Relaxed surfaces of SmPt4Ba (F-43m)

Miller indices refer to the conventional cell with roughly a = 7.8 Å. A slab's termination, or an adsorbate's site, needn't be the most stable one. Unless it was free, the lattice is the bulk crystal's, which may come from another functional.

A (100) slab (8 Ba, 32 Pt and 8 Sm atoms), relaxed in r2SCAN:
48
Lattice="7.8403 0 0 0 7.8403 0 0 0 31.4806" pbc="T T F"
Sm 0 0 8.509
Ba 2.58 2.58 8.651
Ba 5.261 5.261 8.651
Pt 5.065 0.718 9.033
Pt 7.122 2.776 9.033
Pt 0.718 5.065 9.033
Pt 2.776 7.122 9.033
Pt 4.92 2.92 10.85
Pt 2.92 4.92 10.85
Pt 6.878 0.963 11.025
Pt 0.963 6.878 11.025
Sm 3.92 0 11.612
Sm 0 3.92 11.612
Pt 2.915 2.915 12.733
Pt 4.925 4.925 12.733
Pt 0.993 0.993 12.882
Pt 6.848 6.848 12.882
Ba 5.844 1.997 13.777
Ba 1.997 5.844 13.777
Pt 2.954 1.008 14.766
Pt 1.008 2.954 14.766
Pt 6.832 4.886 14.766
Pt 4.886 6.832 14.766
Sm 0 0 15.683
Sm 3.92 3.92 15.797
Pt 4.928 0.966 16.715
Pt 6.874 2.912 16.715
Pt 0.966 4.928 16.715
Pt 2.912 6.874 16.715
Ba 1.923 1.923 17.704
Ba 5.917 5.917 17.704
Pt 4.913 2.927 18.599
Pt 2.927 4.913 18.599
Pt 6.835 1.005 18.748
Pt 1.005 6.835 18.748
Sm 3.92 0 19.869
Sm 0 3.92 19.869
Pt 2.957 2.957 20.455
Pt 4.883 4.883 20.455
Pt 1 1 20.631
Pt 6.841 6.841 20.631
Pt 3.202 1.145 22.448
Pt 1.145 3.202 22.448
Pt 6.696 4.638 22.448
Pt 4.638 6.696 22.448
Ba 6.5 1.341 22.83
Ba 1.341 6.5 22.83
Sm 3.92 3.92 22.971

A (111) slab (6 Ba, 24 Pt and 6 Sm atoms), relaxed in r2SCAN with the first 14 atoms held:
36
Lattice="5.5439 0 0 0 9.6024 0 0 0 29.3798" pbc="T T F"
Ba 0 0 12.427
Ba 2.772 4.801 12.427
Pt 2.772 1.6 12.998
Pt 0 6.402 12.998
Sm 0 3.201 13.558
Sm 2.772 8.002 13.558
Pt 1.39 0.803 15.254
Pt 4.154 0.803 15.254
Pt 2.772 3.196 15.254
Pt 1.382 5.604 15.254
Pt 4.162 5.604 15.254
Pt 0 7.997 15.254
Ba 0 3.201 16.953
Ba 2.772 8.002 16.953
Ba 2.772 1.696 7.504
Pt 0 2.837 8.509
Pt 2.772 8.243 8.511
Sm 2.772 5.264 9.082
Sm 0 9.345 9.095
Pt 0 4.794 10.599
Pt 1.374 7.2 10.725
Pt 4.17 7.2 10.725
Pt 2.772 0.019 10.801
Pt 1.383 2.412 10.767
Pt 4.161 2.412 10.767
Pt 0 0.02 17.515
Pt 2.772 4.797 17.518
Sm 2.772 1.59 18.121
Sm 0 6.393 18.698
Pt 1.401 3.9 19.722
Pt 4.143 3.9 19.722
Pt 2.772 6.41 19.725
Pt 1.425 8.858 19.729
Pt 4.119 8.858 19.729
Pt 0 1.591 19.777
Ba 2.772 1.594 21.653

A (331) slab (12 Ba, 48 Pt and 12 Sm atoms), relaxed in r2SCAN with the first 26 atoms held:
72
Lattice="11.0878 0 0 2.772 12.0827 0 0 0 26.5921" pbc="T T F"
Pt 5.544 11.443 11.497
Pt 11.088 11.443 11.497
Sm 2.772 4.452 11.726
Sm 8.316 4.452 11.726
Pt 1.382 1.593 12.4
Pt 4.162 1.593 12.4
Pt 6.925 1.593 12.4
Pt 9.706 1.593 12.4
Pt 2.772 7.629 12.405
Pt 8.316 7.629 12.405
Ba 2.772 10.811 13.075
Ba 8.316 10.811 13.075
Pt 5.544 3.812 13.296
Pt 11.088 3.812 13.296
Sm 5.544 8.903 13.524
Sm 11.088 8.903 13.524
Pt 1.39 6.044 14.198
Pt 4.154 6.044 14.198
Pt 6.934 6.044 14.198
Pt 9.697 6.044 14.198
Pt 5.544 12.081 14.204
Pt 11.088 12.081 14.204
Ba 2.772 3.18 14.873
Ba 8.316 3.18 14.873
Pt 2.772 8.263 15.095
Pt 8.316 8.263 15.095
Ba 2.527 2.158 8.227
Ba 8.557 2.165 8.213
Pt 5.542 2.452 8.238
Sm 11.099 8.114 8.443
Sm 5.52 8.126 8.452
Pt 5.448 11.023 8.878
Pt 11.175 11.017 8.878
Pt 1.367 4.929 9.126
Pt 4.138 4.853 9.096
Pt 6.953 4.856 9.092
Pt 9.719 4.933 9.123
Pt 2.803 7.129 9.605
Pt 8.284 7.141 9.593
Sm 5.549 0.069 9.816
Sm 2.76 11.938 9.967
Pt 11.085 3.021 10.53
Pt 12.486 9.249 10.628
Pt 4.143 9.269 10.646
Pt 6.958 9.301 10.589
Pt 9.672 9.284 10.574
Pt 5.548 3.161 10.719
Ba 5.555 6.403 11.331
Ba 11.076 6.396 11.359
Sm 5.561 1.183 15.367
Sm 11.072 1.187 15.365
Pt 11.085 4.466 15.911
Pt 4.143 10.499 15.977
Pt 6.942 10.5 15.984
Pt 9.702 10.497 15.99
Pt 12.475 10.498 15.979
Pt 5.547 4.62 16.083
Pt 2.758 0.592 16.88
Pt 8.33 0.567 16.909
Sm 2.391 5.902 16.987
Sm 8.693 5.903 16.989
Ba 5.541 7.779 17.379
Pt 4.191 2.774 17.506
Pt 6.896 2.755 17.506
Pt 1.379 2.773 17.584
Pt 9.712 2.755 17.581
Pt 2.708 8.759 17.695
Pt 8.374 8.756 17.696
Pt 11.085 5.155 18.432
Ba 2.872 11.981 18.704
Ba 8.212 11.984 18.695
Ba 11.086 8.46 18.753

A (110) slab (5 Ba, 20 Pt and 5 Sm atoms), relaxed in r2SCAN with the first 8 atoms held:
30
Lattice="5.5439 0 0 0 7.8403 0 0 0 29.651" pbc="T T F"
Pt 0 2.937 13.444
Pt 2.772 6.857 13.435
Pt 1.382 0.983 14.825
Pt 4.162 0.983 14.825
Sm 2.772 3.92 14.825
Ba 0 5.88 14.825
Pt 0 2.937 16.207
Pt 2.772 6.857 16.216
Ba 0 6.392 8.1
Pt 0 3.214 8.189
Sm 2.772 3.847 9.385
Pt 1.394 1.014 9.46
Pt 4.15 1.014 9.46
Pt 2.772 6.716 10.46
Pt 0 2.974 10.763
Sm 0 7.589 11.781
Pt 1.387 4.91 12.01
Pt 4.156 4.91 12.01
Ba 2.772 1.881 12.128
Ba 2.772 1.881 17.523
Pt 1.387 4.91 17.641
Pt 4.156 4.91 17.641
Sm 0 7.589 17.87
Pt 0 2.974 18.888
Pt 2.772 6.716 19.191
Pt 1.394 1.014 20.191
Pt 4.15 1.014 20.191
Sm 2.772 3.847 20.266
Pt 0 3.214 21.462
Ba 0 6.392 21.551

A (331) slab (6 Ba, 24 Pt and 6 Sm atoms), relaxed in r2SCAN with the first 14 atoms held:
36
Lattice="5.5439 0 0 2.772 12.0827 0 0 0 26.3637" pbc="T T F"
Pt 5.544 3.812 11.269
Sm 5.544 8.903 11.497
Pt 1.39 6.044 12.171
Pt 4.154 6.044 12.171
Pt 5.544 12.081 12.177
Ba 2.772 3.18 12.846
Pt 2.772 8.263 13.068
Sm 5.544 1.272 13.296
Pt 5.544 4.449 13.976
Pt 4.162 10.496 13.97
Pt 6.925 10.496 13.97
Ba 5.544 7.631 14.645
Pt 2.772 0.632 14.866
Sm 2.772 5.723 15.095
Sm 5.542 0.501 8.213
Ba 5.544 6.618 8.34
Pt 5.543 3.408 8.645
Pt 4.156 9.363 8.912
Pt 6.933 9.364 8.912
Pt 5.544 11.616 9.354
Sm 2.771 4.306 9.704
Pt 2.772 7.464 10.291
Pt 1.408 1.648 10.383
Pt 4.135 1.648 10.384
Ba 2.772 10.851 11.126
Pt 1.393 2.9 15.749
Pt 2.771 8.972 15.666
Pt 4.148 2.902 15.75
Pt 5.545 5.08 16.646
Sm 5.542 10.373 16.855
Pt 2.771 1.214 17.448
Pt 4.143 7.27 17.352
Pt 6.946 7.27 17.352
Pt 2.771 9.63 18.137
Ba 5.544 0.73 18.233
Ba 2.772 4.462 18.458

A (311) slab (5 Ba, 20 Pt and 5 Sm atoms), relaxed in r2SCAN with the first 11 atoms held:
30
Lattice="5.5439 0 0 -2.772 9.1936 0 0 0 26.7341" pbc="T T F"
Pt 2.772 5.845 11.742
Sm 2.772 0.836 12.628
Pt 1.39 3.762 12.921
Pt 4.154 3.762 12.921
Pt 2.772 8.36 12.928
Ba 0 6.686 13.219
Pt 0 1.666 14.106
Sm 2.772 5.85 14.992
Pt 0 4.182 15.292
Pt -1.39 8.777 15.284
Pt 1.39 8.777 15.284
Ba 2.781 5.235 7.11
Sm 2.764 9.022 8.218
Pt 0.001 7.418 8.266
Pt 1.319 2.861 8.374
Pt 4.229 2.858 8.376
Pt 2.77 0.788 9.42
Sm 0.005 5.141 9.979
Pt 2.772 3.425 10.576
Pt -1.404 7.913 10.572
Pt 1.399 7.914 10.576
Ba 0.001 1.741 10.927
Ba 2.772 2.474 15.506
Pt 0.004 6.725 16.473
Sm 0 1.945 17.44
Pt 1.422 4.646 17.524
Pt 4.124 4.65 17.525
Pt 2.769 0.067 17.578
Pt 2.774 2.504 18.494
Ba 2.774 7.422 18.451

A (221) slab (8 Ba, 32 Pt and 8 Sm atoms), relaxed in r2SCAN with the first 18 atoms held:
48
Lattice="5.5439 0 0 0 16.6318 0 0 0 25.926" pbc="T T F"
Ba 0 15.708 11.167
Pt 1.39 6.471 11.492
Pt 4.154 6.471 11.492
Sm 2.772 13.86 11.82
Pt 2.772 8.773 12.144
Pt 2.772 0.461 12.152
Ba 2.772 3.696 12.474
Pt 1.382 11.091 12.799
Pt 4.162 11.091 12.799
Sm 0 1.848 13.127
Pt 0 5.08 13.459
Pt 0 13.393 13.45
Ba 0 8.316 13.78
Pt 1.39 15.711 14.106
Pt 4.154 15.711 14.106
Sm 2.772 6.468 14.434
Pt 2.772 1.382 14.757
Pt 2.772 9.7 14.765
Ba 2.772 10.869 7.948
Sm 0 0.467 8.138
Ba 0 6.709 8.232
Pt 0 3.438 8.307
Pt 0 11.534 8.538
Pt 1.407 13.932 9.102
Pt 4.137 13.932 9.102
Sm 2.772 4.296 9.171
Pt 2.772 16.226 9.416
Pt 2.772 7.82 9.562
Pt 1.399 1.863 10.187
Pt 4.145 1.863 10.187
Sm 0 9.53 10.602
Pt 0 4.187 10.888
Pt 0 12.504 10.959
Ba 2.772 12.843 15.023
Pt 1.403 3.735 15.374
Pt 4.141 3.735 15.374
Pt 0 6.005 16.026
Pt 0 14.557 16.143
Sm 0 10.871 16.25
Pt 1.404 8.21 16.634
Pt 4.14 8.21 16.634
Sm 2.772 15.662 16.779
Ba 0 1.319 17.208
Pt 2.772 2.119 17.287
Pt 2.772 10.583 17.297
Pt 1.385 12.931 17.747
Pt 4.159 12.931 17.747
Ba 2.772 5.406 17.939

A (111) slab (3 Ba, 12 Pt and 3 Sm atoms), relaxed in r2SCAN with the first 6 atoms held:
18
Lattice="5.5439 0 0 -2.772 4.8012 0 0 0 28.8085" pbc="T T F"
Pt 2.772 1.6 12.427
Sm 0 3.201 12.987
Pt 1.39 0.803 14.683
Pt 4.154 0.803 14.683
Pt 2.772 3.196 14.683
Ba 0 3.201 16.382
Pt 0 3.201 8.017
Sm 0 0 8.554
Pt -1.384 2.402 10.195
Pt 1.384 2.402 10.195
Pt 0 4.799 10.195
Ba 0 0 11.904
Pt 0 0 16.952
Sm 2.772 1.6 17.583
Pt 0 1.616 19.173
Pt -1.372 3.993 19.173
Pt 1.372 3.993 19.173
Ba 2.772 1.6 21.08
